Relaxed point defects in Ba3Bi2P4O16 (C2/c)

Each is one defect in a periodic cell, named by the atoms that it adds and removes. Nearby atoms may have rearranged, and its site needn't be the most stable one. Unless it was free, the lattice is the bulk crystal's, which may come from another functional.

O in place of one P atom (Ba12Bi8O65P15, charge +2, atomic moments summing to 0.9 μB), loosely relaxed in r2SCAN:
100
Lattice="-10.2367 -4.4006 -0.0206 -7.2322 4.4006 -8.2308 3.0045 -8.8011 -8.2103" pbc="T T T"
O -13.11 -8.005 -16.129
O -10.792 -7.011 -15.956
O -6.752 -6.127 -14.8
Ba -9.327 -4.972 -14.599
Ba -4.999 -3.906 -14.412
O -3.145 -6.123 -14.021
O -12.02 -5.102 -13.683
O -8.88 -7.563 -13.421
O -14.285 -6.036 -13.14
O -12.233 -7.537 -12.924
O -9.292 -2.581 -12.87
P -12.766 -6.14 -12.814
O -7.015 -3.649 -12.682
O -3.981 -7.724 -12.45
P -3.368 -6.263 -12.448
P -7.942 -2.567 -12.166
O -7.252 -1.146 -12.249
O -4.356 -5.233 -11.974
P -8.814 -7.087 -11.916
O -2.029 -6.206 -11.754
O -9.374 -5.699 -11.827
O -7.315 -7.201 -11.567
O -12.688 -5.668 -11.319
O -9.612 -8.121 -11.072
Bi -4.591 -0.726 -10.96
Bi -4.661 -9.352 -10.774
O -8.183 -2.748 -10.633
Ba -0.622 -8.266 -10.408
Ba -10.77 -3.882 -10.431
Ba -6.431 -4.871 -10.279
Ba -2.091 -3.853 -10.111
O -4.721 -2.633 -10.07
Bi -8.378 -0.452 -9.818
Bi -8.355 -9.316 -9.685
O -3.343 -8.099 -9.474
O -13.538 -3.887 -9.454
O -0.159 -5.635 -9.279
O -10.443 -1.275 -9.335
O -5.593 1.518 -9.163
O -5.961 0.095 -9.096
O -5.646 -7.226 -8.973
O -10.877 -6.239 -8.76
O -3.637 -5.657 -8.755
O -13.897 -1.399 -8.809
P -4.143 -7.065 -8.628
O -8.57 -5.194 -8.563
P -14.279 -2.828 -8.649
P -4.918 -11.347 -8.396
O -5.55 -9.904 -8.358
O -8.791 1.166 -8.258
O -8.859 -7.69 -8.102
P -9.524 -6.269 -8.065
P -9.542 2.533 -8.145
O -4.819 -2.578 -7.91
P -0.121 -6.09 -7.77
P -10.31 -1.679 -7.834
O -0.677 -7.479 -7.665
O -10.831 -3.082 -7.651
O -5.567 -3.609 -7.603
O -3.575 -2.71 -7.53
O -8.815 -1.531 -7.482
O -8.866 -10.363 -7.41
O -14.398 -3.252 -7.174
O -4.074 -7.528 -7.126
O -0.93 -5.043 -6.954
O -11.122 -0.629 -7.015
Bi -6.132 -8.302 -6.795
O -9.754 -6.072 -6.517
Bi -6.273 0.527 -6.451
Ba -12.266 -4.832 -6.269
Ba -8.085 -3.881 -6.115
Ba -13.818 -0.545 -6.046
O -6.266 -6.148 -5.777
Ba -3.557 -5.114 -5.75
Bi -9.845 -8.258 -5.623
Bi -9.851 0.532 -5.61
O -4.811 -0.706 -5.357
O -1.664 -3.1 -5.242
O -7.106 -1.543 -4.979
O -5.127 -3.143 -4.663
O -12.395 -2.488 -4.729
O -10.164 -3.614 -4.482
P -5.641 -1.742 -4.526
O -7.253 -7.728 -4.221
P -6.504 -6.323 -4.232
O -10.319 -1.108 -4.062
P -11.063 -2.481 -4
O -7.416 -5.223 -3.733
P -1.702 -2.69 -3.721
O -2.226 -1.286 -3.601
O -5.161 -6.367 -3.53
O -0.248 -2.859 -3.233
O -2.562 -3.76 -2.996
O -5.617 -1.288 -3.026
O -11.314 -2.659 -2.458
Ba -9.577 -4.873 -2.109
Ba -5.144 -3.88 -1.85
O -7.724 -2.712 -1.747
O -3.667 -1.867 -0.597
O -1.43 -0.724 -0.395

O in place of one P atom (Ba12Bi8O65P15, charge -2, atomic moments summing to 0.9 μB), loosely relaxed in r2SCAN:
100
Lattice="-10.2367 -4.4006 -0.0206 -7.2322 4.4006 -8.2308 3.0045 -8.8011 -8.2103" pbc="T T T"
O -13.04 -8.089 -16.108
O -10.794 -6.968 -15.894
O -6.751 -6.108 -14.775
Ba -9.336 -4.951 -14.618
Ba -4.933 -3.882 -14.358
O -3.233 -6.086 -14.028
O -14.143 -5.934 -13.456
O -11.902 -4.973 -13.542
O -8.881 -7.545 -13.418
O -12.182 -7.454 -12.903
O -9.405 -2.655 -12.86
P -12.756 -6.061 -12.792
O -7.099 -3.668 -12.734
P -3.424 -6.293 -12.49
O -4.171 -7.661 -12.365
O -7.392 -1.182 -12.268
P -8.039 -2.613 -12.187
O -4.3 -5.171 -11.963
P -8.828 -7.053 -11.918
O -2.06 -6.31 -11.811
O -9.418 -5.679 -11.832
O -7.321 -7.136 -11.587
O -12.807 -5.639 -11.315
O -9.599 -8.089 -11.056
Bi -4.616 -9.269 -10.824
Bi -4.864 -0.812 -10.652
O -8.235 -2.81 -10.644
Ba -10.938 -3.85 -10.507
Ba -0.612 -8.226 -10.441
O -4.676 -2.786 -10.345
Ba -6.311 -4.81 -10.207
Ba -2.232 -3.809 -10.123
Bi -8.331 -9.286 -9.653
Bi -8.314 -0.595 -9.716
O -3.232 -8.246 -9.386
O -13.623 -3.813 -9.435
O -0.163 -5.592 -9.283
O -10.575 -1.304 -9.32
O -5.505 -7.275 -9.188
O -15.771 -2.516 -8.925
O -3.48 -5.774 -8.776
O -6.263 -0.721 -8.812
O -10.872 -6.199 -8.742
O -13.528 -1.37 -8.689
P -4.074 -7.147 -8.646
P -14.266 -2.677 -8.623
O -8.542 -5.212 -8.546
P -4.921 -11.348 -8.352
O -5.637 -9.969 -8.226
O -8.758 1.175 -8.206
O -8.883 -7.694 -8.099
P -9.511 2.54 -8.114
P -9.521 -6.261 -8.048
P -0.106 -6.077 -7.784
P -10.387 -1.706 -7.84
O -0.67 -7.467 -7.696
O -4.751 -2.656 -7.737
O -5.477 -3.788 -7.566
O -10.859 -3.118 -7.612
O -8.853 -1.573 -7.594
O -8.836 -10.391 -7.471
O -3.415 -2.845 -7.524
O -4.1 -7.545 -7.136
O -14.311 -3.189 -7.128
Bi -6.22 0.555 -7.013
O -0.875 -5.059 -6.909
O -11.096 -0.661 -6.934
Bi -6.163 -8.353 -6.586
O -9.742 -6.073 -6.498
Ba -12.355 -4.91 -6.349
Ba -8.008 -3.856 -6.161
Ba -13.856 -0.553 -6
O -6.207 -5.982 -5.874
Ba -3.588 -5.066 -5.821
O -4.936 -0.77 -5.556
Bi -9.811 0.565 -5.555
Bi 0.406 -3.847 -5.494
O -1.647 -3.086 -5.237
O -7.239 -1.56 -4.882
O -5.248 -3.131 -4.673
O -12.386 -2.507 -4.682
P -5.723 -1.701 -4.615
O -10.098 -3.54 -4.476
O -7.102 -7.699 -4.418
P -6.484 -6.275 -4.354
P -11.044 -2.464 -3.973
O -10.366 -1.054 -4.012
O -7.466 -5.255 -3.793
P -1.708 -2.674 -3.71
O -5.147 -6.238 -3.613
O -2.139 -1.228 -3.619
O -0.234 -2.871 -3.257
O -5.567 -1.182 -3.131
O -2.623 -3.667 -3.011
O -11.286 -2.66 -2.43
Ba -9.543 -4.874 -2.104
Ba -5.137 -3.834 -1.916
O -7.703 -2.693 -1.694
O -3.628 -1.865 -0.584
O -1.399 -0.717 -0.362

O in place of one P atom (Ba12Bi8O65P15, charge -4, atomic moments summing to 0.9 μB), loosely relaxed in r2SCAN:
100
Lattice="-10.2367 -4.4006 -0.0206 -7.2322 4.4006 -8.2308 3.0045 -8.8011 -8.2103" pbc="T T T"
O -13.111 -7.997 -16.151
O -10.769 -7.019 -16.065
O -6.775 -6.077 -14.747
Ba -9.485 -4.901 -14.608
Ba -4.919 -3.761 -14.301
Ba -10.879 -9.297 -14.211
O -3.252 -6.064 -14.011
O -12.281 -6.729 -13.789
O -8.875 -7.545 -13.452
O -15.088 -5.496 -13.182
O -11.609 -4.41 -13.185
O -12.795 -7.721 -13.031
O -9.381 -2.578 -12.932
O -7.05 -3.499 -12.67
P -3.451 -6.253 -12.468
O -4.097 -7.675 -12.379
P -8.083 -2.512 -12.167
O -7.526 -1.041 -12.139
P -8.747 -7.103 -11.947
O -4.393 -5.185 -11.947
O -2.081 -6.202 -11.804
O -9.169 -5.672 -11.792
O -7.247 -7.304 -11.635
O -9.59 -8.09 -11.103
O -12.909 -5.751 -10.991
Bi -14.78 -5.07 -10.974
Bi -4.674 -9.169 -10.7
Ba -11.041 -3.954 -10.674
O -8.341 -2.73 -10.638
Ba -6.535 -4.93 -10.299
Ba -2.188 -3.706 -10.179
O -4.918 -2.801 -9.85
Bi -8.325 -0.494 -9.776
Bi -8.31 -9.305 -9.611
O -3.164 -8.178 -9.435
O -5.397 -7.21 -9.429
O -13.572 -3.59 -9.432
O -0.202 -5.573 -9.31
O -10.39 -1.249 -9.342
O -3.459 -5.674 -8.838
O -5.681 1.625 -8.845
P -4.035 -7.065 -8.712
O -10.866 -6.293 -8.703
O -13.93 -1.202 -8.674
O -8.533 -5.315 -8.582
P -14.397 -2.639 -8.594
P -4.93 -11.338 -8.46
O -5.528 -9.902 -8.357
P -5.006 -2.6 -8.308
O -8.856 1.148 -8.16
O -5.704 -1.214 -8.135
P -9.529 2.568 -8.081
O -8.888 -7.773 -8.039
P -9.513 -6.324 -8.008
P -0.076 -6.171 -7.861
O -0.649 -7.556 -7.806
O -5.86 -3.728 -7.75
P -10.366 -1.701 -7.845
O -8.767 -10.54 -7.697
O -10.911 -3.089 -7.702
O -3.607 -2.593 -7.701
O -8.894 -1.563 -7.412
O -4.114 -7.439 -7.242
O -14.301 -3.118 -7.083
O -11.189 -0.636 -7.049
O -0.726 -5.232 -6.833
Bi -6.122 0.493 -6.708
O -9.705 -6.05 -6.493
Ba -12.334 -5.024 -6.44
Ba -7.996 -3.908 -6.164
Bi -6.044 -8.731 -6.035
Ba -3.644 -5.001 -6.002
O -6.205 -5.939 -5.718
Bi -9.815 0.505 -5.681
Bi -9.61 -8.456 -5.446
O -4.736 -0.599 -5.283
O -1.706 -3.159 -5.182
O -7.025 -1.552 -5.085
O -12.416 -2.535 -4.706
O -5.013 -3.058 -4.63
O -10.163 -3.651 -4.497
P -5.597 -1.674 -4.544
P -6.398 -6.115 -4.2
O -10.328 -1.147 -4.176
O -7.026 -7.547 -4.08
P -11.055 -2.515 -4.028
O -7.377 -5.074 -3.666
P -1.632 -2.701 -3.716
O -2.131 -1.284 -3.57
O -5.056 -6.026 -3.481
O -0.156 -2.846 -3.26
O -5.635 -1.25 -3.039
O -2.451 -3.706 -2.838
O -11.277 -2.649 -2.474
Ba -3.642 0.564 -2.339
Ba -9.518 -4.915 -2.061
Ba -5.15 -3.802 -1.851
O -7.775 -2.734 -1.796
O -3.627 -1.797 -0.583
O -1.346 -0.748 -0.318

Ba in place of one O atom (Ba13Bi8O63P16, charge +2), loosely relaxed in r2SCAN:
100
Lattice="-10.2367 -4.4006 -0.0206 -7.2322 4.4006 -8.2308 3.0045 -8.8011 -8.2103" pbc="T T T"
O -13.08 -8.039 -16.046
O -10.826 -6.942 -15.86
O -6.73 -6.134 -14.703
Ba -9.334 -4.989 -14.655
Ba -4.958 -3.915 -14.43
O -8.855 -7.607 -13.513
O -12.034 -4.873 -13.368
O -14.29 -5.95 -13.297
O -9.251 -2.461 -13.017
O -7.037 -3.665 -12.777
O -12.229 -7.33 -12.69
P -12.87 -5.958 -12.6
O -7.094 -1.146 -12.566
P -3.413 -6.374 -12.478
O -4.233 -7.693 -12.414
P -7.871 -2.476 -12.358
P -8.779 -7.148 -12.009
O -4.217 -5.178 -11.987
O -9.331 -5.754 -11.902
O -2.076 -6.472 -11.753
O -7.272 -7.234 -11.676
Bi -4.793 -0.57 -11.251
O -9.521 -8.239 -11.191
Ba -10.636 -3.596 -11.036
Bi -4.652 -9.333 -10.797
O -8.106 -2.592 -10.802
O -8.149 -11.453 -10.539
Ba -6.443 -4.959 -10.377
Ba -0.613 -8.321 -10.256
Ba -2.083 -4.227 -10.315
O -13.899 -3.476 -9.855
O -4.484 -2.62 -9.822
Bi -8.25 -9.292 -9.684
Bi -8.338 -0.602 -9.584
O -3.307 -8.186 -9.392
O -10.554 -6.554 -9.36
O -10.463 -1.358 -9.382
O -0.061 -5.662 -9.313
O -5.609 -7.263 -9.026
O -5.825 1.689 -8.766
O -3.586 -5.728 -8.747
Ba -12.603 -5.352 -8.746
O -8.596 -5.121 -8.671
P -14.526 -2.635 -8.714
O -13.973 -1.239 -8.721
P -4.13 -7.124 -8.61
P -5.049 -2.539 -8.35
P -4.945 -11.333 -8.328
P -9.475 -6.291 -8.316
O -5.786 -1.164 -8.324
O -5.646 -9.936 -8.25
O -8.663 -7.606 -8.063
O -8.898 1.064 -8.11
O -5.971 -3.682 -8.019
P -9.553 2.49 -8.044
P -10.479 -1.833 -7.883
P -0.098 -6.031 -7.783
O -11.097 -3.215 -7.81
O -0.671 -7.41 -7.634
O -8.967 -1.76 -7.529
O -3.822 -2.523 -7.422
O -8.877 -10.273 -7.345
O -14.223 -3.355 -7.333
O -4.094 -7.537 -7.095
O -0.954 -4.918 -7.091
O -11.209 -0.786 -7.017
O -10.196 -6.046 -6.93
Bi -6.155 -8.277 -6.722
Bi -6.146 0.491 -6.739
Ba -8.01 -3.888 -6.206
Ba -3.648 -4.913 -5.976
Ba -13.867 -0.47 -6.047
O -6.284 -6.025 -5.887
Bi -9.895 -8.134 -5.785
O -6.121 2.619 -5.802
Bi -9.803 0.484 -5.659
Ba -12.358 -4.667 -5.622
O -4.801 -0.63 -5.277
O -1.67 -3.051 -5.104
O -7.101 -1.583 -4.939
O -5.068 -3.089 -4.598
O -12.344 -2.326 -4.501
P -5.629 -1.697 -4.503
O -7.209 -7.67 -4.386
P -6.519 -6.244 -4.353
O -10.178 -3.601 -4.448
O -10.16 -1.103 -3.954
P -10.96 -2.425 -3.867
O -7.469 -5.208 -3.8
O -5.161 -6.232 -3.667
P -1.562 -2.804 -3.55
O -2.078 -1.407 -3.265
O -0.075 -2.963 -3.204
O -5.606 -1.255 -2.992
O -2.395 -3.897 -2.847
Ba -9.516 -4.915 -2.018
Ba -5.154 -3.862 -1.859
O -7.726 -2.706 -1.664
O -3.69 -1.881 -0.478
O -1.41 -0.817 -0.332

Ba in place of one O atom (Ba13Bi8O63P16, charge +4), loosely relaxed in r2SCAN:
100
Lattice="-10.2367 -4.4006 -0.0206 -7.2322 4.4006 -8.2308 3.0045 -8.8011 -8.2103" pbc="T T T"
O -13.183 -8.02 -16.267
O -10.905 -6.977 -15.882
O -6.895 -6.171 -15.028
Ba -5.071 -4.301 -14.987
Ba -9.374 -4.931 -14.912
Ba -10.803 -9.363 -14.114
O -3.156 -6.034 -13.975
O -11.963 -5.027 -13.665
O -8.804 -7.426 -13.469
O -9.26 -2.636 -13.133
O -12.256 -7.462 -12.961
O -6.997 -3.709 -12.673
P -11.881 -6.062 -12.564
P -3.441 -6.135 -12.425
Ba -4.682 -2.388 -12.442
O -4.155 -7.529 -12.338
P -8.008 -2.616 -12.298
O -7.23 -1.243 -12.302
O -10.281 -6.008 -12.135
O -4.384 -4.985 -12.062
P -9.167 -7.163 -12.003
O -2.131 -6.097 -11.666
O -9.837 -8.385 -11.349
O -12.636 -5.671 -11.314
O -8.007 -6.731 -11.173
Bi -4.609 -9.328 -10.822
O -8.382 -2.793 -10.775
Ba -0.564 -8.178 -10.566
Bi -5.093 0.122 -10.398
Ba -10.896 -3.852 -10.322
Ba -6.451 -4.87 -10.102
Bi -8.23 -9.162 -9.915
O -4.778 -2.502 -9.912
Ba -2.043 -3.866 -9.826
Bi -8.43 -0.689 -9.744
O -3.317 -8.106 -9.454
O -13.529 -3.629 -9.38
O -10.455 -1.344 -9.308
O -10.077 -10.037 -9.195
O -15.713 -2.582 -9.066
O -5.665 -7.274 -9.017
O -10.668 -6.338 -8.927
O -3.719 -5.644 -8.82
P -4.158 -7.068 -8.669
O -13.621 -1.196 -8.574
O -8.518 -5.117 -8.474
P -14.229 -2.544 -8.502
P -4.959 -11.343 -8.441
O -5.633 -9.914 -8.426
P -4.899 -2.378 -8.35
P -9.707 2.361 -8.363
O -9.088 0.928 -8.274
O -5.524 -0.921 -8.226
O -8.641 -7.665 -8.102
P -9.405 -6.282 -8.087
O -5.865 -3.417 -7.828
P -10.437 -1.744 -7.781
O -0.437 -7.534 -7.721
P 0.07 -6.113 -7.683
O -11.028 -3.11 -7.656
O -3.523 -2.473 -7.721
O -8.956 -1.606 -7.369
O -4.109 -7.483 -7.16
O -8.791 -10.412 -7
O -0.874 -5.067 -7.012
O -14.329 -3.059 -7.049
O -11.221 -0.647 -6.997
Bi -6.149 -8.26 -6.882
O -9.788 -6.138 -6.566
Bi -6.123 0.545 -6.499
Ba -12.33 -4.964 -6.284
Ba -7.892 -3.871 -6.117
Ba -3.6 -4.981 -5.933
Bi -9.801 0.492 -5.85
O -6.292 -6.233 -5.795
Bi -9.801 -8.262 -5.679
O -4.714 -0.556 -5.252
O -1.586 -3.197 -5.156
O -7.025 -1.423 -5.02
O -5.065 -3.044 -4.694
O -12.374 -2.529 -4.656
O -10.017 -3.41 -4.562
P -5.575 -1.647 -4.527
P -6.446 -6.402 -4.239
O -7.203 -7.79 -4.083
O -10.413 -0.92 -4.112
P -11 -2.39 -4.03
O -7.322 -5.278 -3.71
O -5.069 -6.399 -3.604
P -1.535 -2.774 -3.644
O -2.016 -1.355 -3.541
O -0.051 -2.958 -3.211
O -5.583 -1.242 -3.018
O -2.394 -3.825 -2.882
O -11.15 -2.556 -2.471
Ba -9.531 -4.818 -2.27
Ba -5.167 -3.922 -1.997
O -7.662 -2.694 -1.772
O -3.818 -1.918 -0.797
O -1.456 -1.059 -0.694

Ba in place of one O atom (Ba13Bi8O63P16, charge +3, atomic moments summing to 0.8 μB), loosely relaxed in r2SCAN:
100
Lattice="-10.2367 -4.4006 -0.0206 -7.2322 4.4006 -8.2308 3.0045 -8.8011 -8.2103" pbc="T T T"
O -10.91 -6.979 -15.934
O -6.868 -6.203 -15.01
Ba -9.369 -4.938 -14.953
Ba -5.094 -4.284 -14.908
O -3.148 -6.004 -13.94
O -11.899 -5.007 -13.658
O -8.747 -7.468 -13.48
O -9.21 -2.66 -13.171
O -12.194 -7.455 -13.044
O -6.891 -3.638 -12.72
P -11.798 -6.08 -12.596
Ba -4.614 -2.166 -12.455
P -3.425 -6.08 -12.384
O -4.193 -7.438 -12.268
P -7.98 -2.641 -12.301
O -10.197 -6.019 -12.177
O -7.285 -1.217 -12.213
P -9.1 -7.182 -12.017
O -4.298 -4.874 -12.031
O -2.098 -6.089 -11.651
O -9.784 -8.386 -11.345
O -12.531 -5.754 -11.316
O -7.934 -6.75 -11.196
Bi -4.622 -9.289 -10.782
O -8.376 -2.933 -10.811
O -8.128 -11.354 -10.652
Ba -0.56 -8.164 -10.545
Ba -10.986 -3.852 -10.33
Bi -5.483 -0.002 -10.175
Ba -6.408 -4.854 -10.131
Bi -8.189 -9.162 -9.884
O -4.833 -2.463 -9.887
Ba -2.001 -3.87 -9.849
Bi -8.53 -0.728 -9.806
O -3.263 -8.113 -9.433
O -13.619 -3.639 -9.358
O -10.667 -1.372 -9.288
O -10.043 -10.012 -9.162
O -5.604 -7.262 -9.086
O -10.588 -6.355 -8.968
O -5.575 1.802 -8.868
O -3.663 -5.64 -8.83
P -4.12 -7.059 -8.677
O -13.717 -1.182 -8.596
P -4.983 -11.34 -8.468
O -5.628 -9.902 -8.465
O -8.459 -5.114 -8.452
P -14.268 -2.562 -8.491
P -4.839 -2.433 -8.313
O -9.093 0.91 -8.296
P -9.696 2.349 -8.35
O -8.578 -7.652 -8.066
P -9.357 -6.275 -8.088
O -5.393 -0.966 -8.071
O -5.984 -12.392 -8.024
O -5.8 -3.471 -7.788
O -3.436 -2.582 -7.76
P -10.507 -1.783 -7.794
O -0.406 -7.517 -7.705
P 0.084 -6.088 -7.648
O -11.035 -3.17 -7.62
O -9.004 -1.633 -7.45
O -4.086 -7.462 -7.169
O -8.782 -10.381 -6.953
O -0.876 -5.057 -6.993
O -14.301 -3.036 -7.002
O -11.24 -0.703 -6.94
Bi -6.155 -8.206 -6.841
O -9.794 -6.119 -6.58
Bi -6.102 0.622 -6.486
Ba -12.375 -4.961 -6.299
Ba -7.895 -3.849 -6.111
O -6.246 -6.142 -5.896
Ba -3.606 -4.982 -5.941
Ba -13.784 -0.569 -5.919
Bi -9.761 0.43 -5.87
Bi -9.823 -8.197 -5.629
O -1.656 -3.139 -5.192
O -4.735 -0.523 -5.206
O -7.059 -1.375 -4.993
O -5.122 -3.021 -4.704
O -12.351 -2.515 -4.627
O -7.172 -7.926 -4.48
O -10.007 -3.432 -4.526
P -5.609 -1.616 -4.507
P -6.506 -6.504 -4.366
O -10.359 -0.939 -4.088
P -10.975 -2.397 -4.002
O -7.462 -5.471 -3.791
O -5.159 -6.479 -3.663
P -1.606 -2.711 -3.682
O -2.07 -1.286 -3.566
O -0.107 -2.887 -3.297
O -5.601 -1.242 -2.992
O -2.466 -3.741 -2.911
Ba -9.526 -4.847 -2.237
Ba -5.217 -3.93 -2.009
O -7.705 -2.717 -1.801
O -3.814 -1.922 -0.773
O -1.452 -1.058 -0.669

Ba in place of one O atom (Ba13Bi8O63P16, charge +1, atomic moments summing to 0.8 μB), loosely relaxed in r2SCAN:
100
Lattice="-10.2367 -4.4006 -0.0206 -7.2322 4.4006 -8.2308 3.0045 -8.8011 -8.2103" pbc="T T T"
O -13.122 -8.007 -16.064
O -10.832 -6.952 -15.861
O -6.698 -6.16 -14.701
Ba -9.332 -5.01 -14.671
Ba -4.902 -3.892 -14.364
O -8.836 -7.621 -13.492
O -11.955 -4.992 -13.425
O -14.218 -5.918 -13.041
O -9.364 -2.652 -13.039
O -12.263 -7.492 -12.876
O -7.035 -3.61 -12.774
P -3.419 -6.397 -12.496
P -12.694 -6.072 -12.488
O -7.412 -1.112 -12.512
O -4.229 -7.72 -12.432
P -8.002 -2.528 -12.353
P -8.75 -7.147 -11.994
O -4.238 -5.217 -11.995
O -9.291 -5.75 -11.886
O -2.083 -6.482 -11.764
O -7.242 -7.249 -11.674
Bi -15.078 -4.815 -11.268
O -9.506 -8.206 -11.144
Ba -10.746 -3.645 -11.008
Bi -4.648 -9.291 -10.783
O -8.246 -2.669 -10.799
O -8.158 -11.452 -10.527
Ba -6.473 -4.95 -10.37
Ba -0.615 -8.294 -10.26
Ba -2.105 -4.226 -10.331
O -13.762 -3.209 -9.868
O -4.591 -2.832 -9.858
Bi -8.377 -0.613 -9.668
Bi -8.238 -9.265 -9.636
O -3.271 -8.224 -9.368
O -10.494 -1.33 -9.395
O -0.045 -5.643 -9.272
O -5.559 -7.278 -9.157
O -10.641 -6.537 -9.223
Ba -12.799 -5.363 -8.904
O -5.766 1.727 -8.812
O -3.546 -5.761 -8.735
O -8.594 -5.177 -8.656
P -14.471 -2.506 -8.71
P -4.126 -7.146 -8.627
O -14.017 -1.077 -8.622
P -5.08 -2.614 -8.395
O -5.668 -1.153 -8.414
P -4.953 -11.323 -8.321
O -5.643 -9.919 -8.223
P -9.497 -6.309 -8.244
O -8.866 1.057 -8.143
O -8.713 -7.654 -8.047
O -6.096 -3.643 -7.982
P -9.52 2.483 -8.044
O -11.081 -3.226 -7.852
P -10.465 -1.842 -7.908
P -0.086 -6.039 -7.747
O -0.658 -7.421 -7.627
O -8.948 -1.777 -7.588
O -3.835 -2.631 -7.486
O -14.192 -3.287 -7.351
O -8.864 -10.297 -7.295
O -4.131 -7.552 -7.111
O -0.943 -4.944 -7.038
O -11.179 -0.817 -7.001
O -10.088 -6.046 -6.808
Bi -6.111 0.484 -6.822
Bi -6.117 -8.365 -6.598
Ba -8.041 -3.909 -6.201
Ba -3.623 -4.932 -5.977
Ba -13.845 -0.497 -6.008
O -6.246 -5.975 -5.89
O -6.126 2.599 -5.817
Bi -9.905 -8.171 -5.688
Ba -12.321 -4.667 -5.74
Bi -9.78 0.46 -5.653
O -4.786 -0.624 -5.343
O -1.696 -3.03 -5.117
O -7.088 -1.578 -5.021
O -5.055 -3.068 -4.621
P -5.627 -1.68 -4.557
O -12.364 -2.36 -4.486
P -6.404 -6.172 -4.353
O -10.191 -3.609 -4.436
O -6.939 -7.658 -4.343
O -10.186 -1.11 -3.965
P -10.978 -2.434 -3.853
O -7.415 -5.214 -3.764
O -5.03 -6.066 -3.706
P -1.635 -2.747 -3.568
O -2.189 -1.361 -3.325
O -0.155 -2.865 -3.191
O -5.615 -1.221 -3.049
O -2.453 -3.847 -2.856
Ba -9.508 -4.879 -2.008
Ba -5.165 -3.813 -1.869
O -7.733 -2.674 -1.66
O -3.66 -1.878 -0.475
O -1.38 -0.814 -0.318

Ba in place of one Bi atom (Ba13Bi7O64P16, charge -1), loosely relaxed in r2SCAN:
100
Lattice="-10.2367 -4.4006 -0.0206 -7.2322 4.4006 -8.2308 3.0045 -8.8011 -8.2103" pbc="T T T"
O -13.111 -8.025 -16.096
O -10.826 -6.964 -15.877
O -6.758 -6.118 -14.768
Ba -9.344 -4.946 -14.638
Ba -4.957 -3.875 -14.379
O -3.226 -6.101 -13.992
O -8.873 -7.548 -13.452
O -11.918 -5.016 -13.533
O -14.198 -5.908 -13.404
O -12.278 -7.513 -12.984
O -9.38 -2.599 -12.992
P -12.787 -6.106 -12.789
O -7.09 -3.634 -12.706
P -3.442 -6.262 -12.445
O -7.357 -1.142 -12.385
O -4.164 -7.649 -12.34
P -8.05 -2.543 -12.264
O -4.338 -5.138 -11.95
P -8.823 -7.09 -11.948
O -2.087 -6.258 -11.755
O -9.354 -5.694 -11.829
O -7.322 -7.228 -11.596
O -12.773 -5.763 -11.304
O -9.619 -8.127 -11.112
Ba -5 -0.477 -10.86
Bi -4.647 -9.246 -10.756
O -8.306 -2.683 -10.715
Ba -10.951 -3.873 -10.562
Ba -6.488 -4.906 -10.255
Ba -2.175 -3.827 -10.113
O -4.755 -2.86 -9.796
Bi -8.318 -9.318 -9.725
Bi -8.412 -0.562 -9.696
O -3.25 -8.199 -9.384
O -0.144 -5.647 -9.364
O -13.416 -3.643 -9.366
O -10.459 -1.272 -9.315
O -5.534 -7.264 -9.184
O -5.554 1.552 -8.973
O -10.923 -6.216 -8.823
O -3.528 -5.736 -8.748
O -13.859 -1.224 -8.691
P -4.106 -7.118 -8.638
O -8.611 -5.203 -8.612
P -14.289 -2.671 -8.61
P -4.947 -11.324 -8.337
P -4.942 -2.604 -8.282
O -5.628 -9.919 -8.232
O -8.935 -7.697 -8.17
O -5.646 -1.196 -8.201
O -8.871 1.107 -8.189
P -9.576 -6.261 -8.129
P -9.544 2.521 -8.108
P -0.13 -6.097 -7.86
P -10.363 -1.727 -7.804
O -0.684 -7.483 -7.745
O -5.849 -3.682 -7.712
O -10.864 -3.128 -7.658
O -3.579 -2.584 -7.596
O -8.887 -10.362 -7.461
O -8.851 -1.577 -7.506
O -4.116 -7.531 -7.13
O -0.948 -5.036 -7.06
O -14.301 -3.111 -7.081
O -11.134 -0.684 -6.96
Bi -6.103 0.517 -6.759
Bi -6.145 -8.336 -6.563
O -9.807 -6.097 -6.577
Ba -12.386 -4.967 -6.402
Ba -8.007 -3.89 -6.175
Ba -3.644 -4.932 -5.984
Ba -13.845 -0.561 -5.974
O -6.172 -5.962 -5.861
Bi -9.843 -8.292 -5.751
Bi -9.81 0.531 -5.586
O -4.813 -0.604 -5.301
O -1.614 -3.156 -5.199
O -7.118 -1.542 -4.958
O -12.387 -2.582 -4.654
O -5.071 -3.049 -4.618
O -10.083 -3.605 -4.452
P -5.649 -1.666 -4.524
O -6.963 -7.646 -4.337
P -6.38 -6.205 -4.329
P -11.032 -2.528 -3.968
O -10.374 -1.106 -4.04
O -7.367 -5.198 -3.753
P -1.562 -2.733 -3.682
O -5.031 -6.138 -3.617
O -2.09 -1.331 -3.566
O -0.087 -2.897 -3.266
O -5.624 -1.231 -3.012
O -2.423 -3.767 -2.898
O -11.252 -2.694 -2.415
Ba -3.609 0.538 -2.3
Ba -9.464 -4.92 -2.049
Ba -5.164 -3.844 -1.888
O -7.729 -2.673 -1.678
O -3.658 -1.84 -0.58
O -1.37 -0.793 -0.36
